Relaxed structures: In0.9375Al0.0625As0.875Sb0.125/In0.3125Al0.6875As0.6875Sb0.3125 on GaSb(001)

Each layer is strained to the substrate's lattice, and an alloy is one quasirandom cell.

Bulk In0.3125Al0.6875As0.6875Sb0.3125, strained in its (001) plane (11 Al, 11 As, 5 In and 5 Sb atoms), relaxed in r2SCAN+rVV10:
32
Lattice="8.6394 0 0 0 8.6394 0 0 0 11.5179" pbc="T T T"
In 4.326 0.009 0.783
In 8.627 0.119 0.815
Al 4.332 4.287 0.797
Al 8.621 4.202 0.859
As 2.161 4.168 2.102
As 6.482 4.296 2.193
As 2.159 0.129 2.267
As 6.484 0.015 2.358
In 2.079 6.436 3.515
Al 6.582 6.432 3.546
Al 2.163 2.188 3.601
Al 6.48 2.203 3.631
As 4.292 2.204 4.93
As 0.031 2.19 4.955
Sb 4.407 6.468 5.041
As 8.556 6.455 5.038
Al 8.632 0.022 6.293
Al 4.328 0.162 6.342
Al 4.225 4.194 6.413
Al 0.085 4.306 6.359
Sb 6.481 4.192 7.801
As 2.159 4.371 7.783
Sb 2.163 8.574 7.849
Sb 6.484 0.142 7.874
Al 2.266 6.334 9.322
In 2.149 2.269 9.409
In 6.374 6.449 9.392
Al 6.487 2.215 9.521
As 4.404 2.268 10.87
As 8.551 2.286 10.86
Sb 0.099 6.377 10.872
As 4.204 6.351 10.897

A superlattice of the two layers (17 Al, 40 As, 31 In and 8 Sb atoms), relaxed in r2SCAN:
96
Lattice="8.6394 0 0 0 8.6394 0 0 0 35.6406" pbc="T T T"
In 8.62 0.027 0.67
In 4.308 0.104 0.762
In 4.326 4.212 0.842
In 8.605 4.281 0.772
As 2.122 0.016 2.243
As 6.49 0.03 2.233
As 2.138 4.299 2.319
As 6.476 4.287 2.36
In 2.142 2.13 3.834
In 6.486 2.105 3.837
In 2.172 6.505 3.805
In 6.452 6.531 3.782
As 8.618 6.503 5.297
As 4.322 2.03 5.353
As 8.627 2.135 5.354
As 4.327 6.6 5.376
In 4.389 4.297 6.742
Al 4.322 0.017 6.82
In 8.544 4.334 6.798
In 8.638 8.624 6.879
As 2.287 0.03 8.27
As 6.353 0.019 8.269
Sb 2.17 4.309 8.397
As 6.444 4.298 8.38
In 6.373 6.514 9.821
In 6.453 2.12 9.912
In 2.287 6.621 9.912
In 2.183 2.038 10.001
As 4.342 2.12 11.52
As 8.618 2.094 11.477
As 4.353 6.521 11.512
Sb 8.627 6.536 11.461
In 0.014 4.233 13.028
In 4.318 4.324 12.985
In 4.348 8.637 13.099
In 8.623 0.078 13.179
As 2.18 4.313 14.542
As 6.472 4.324 14.517
As 2.189 0.01 14.655
As 6.462 0.004 14.687
In 2.207 2.206 16.134
In 6.45 2.225 16.102
In 2.164 6.439 16.135
In 6.492 6.422 16.135
As 8.629 2.284 17.582
As 4.351 2.269 17.686
As 0.005 6.379 17.679
As 4.332 6.368 17.685
In 8.616 0.056 19.021
Al 8.637 4.284 19.029
In 4.365 0.004 19.095
Al 4.347 4.31 19.084
As 2.146 4.215 20.34
As 6.523 4.303 20.434
As 2.142 0.112 20.501
As 6.525 0.021 20.641
Al 2.146 2.197 21.821
In 2.079 6.447 21.802
Al 6.602 6.43 21.813
Al 6.513 2.217 21.89
As 0.046 2.198 23.231
As 4.291 2.21 23.161
Sb 4.421 6.468 23.308
As 8.558 6.457 23.328
Al 8.636 0.028 24.574
Al 4.332 0.172 24.599
Al 0.09 4.307 24.645
Al 4.227 4.188 24.676
Sb 6.478 4.185 26.084
As 2.167 4.37 26.062
Sb 2.173 8.573 26.122
Sb 6.481 0.148 26.151
Al 2.269 6.332 27.605
In 2.15 2.265 27.693
In 6.371 6.45 27.676
Al 6.484 2.211 27.814
As 4.399 2.262 29.167
As 8.552 2.28 29.153
As 4.2 6.349 29.188
Sb 0.102 6.37 29.163
In 4.309 0.005 30.609
In 8.636 0.114 30.637
Al 4.326 4.283 30.612
Al 8.618 4.193 30.679
As 2.158 4.154 31.933
As 6.473 4.29 32.016
As 2.154 0.128 32.125
As 6.478 0.005 32.163
Al 6.46 2.183 33.45
In 2.052 6.414 33.359
Al 6.572 6.434 33.37
Al 2.171 2.195 33.473
As 4.319 2.189 34.787
As 8.629 2.191 34.758
Sb 4.395 6.447 34.853
As 8.53 6.438 34.86
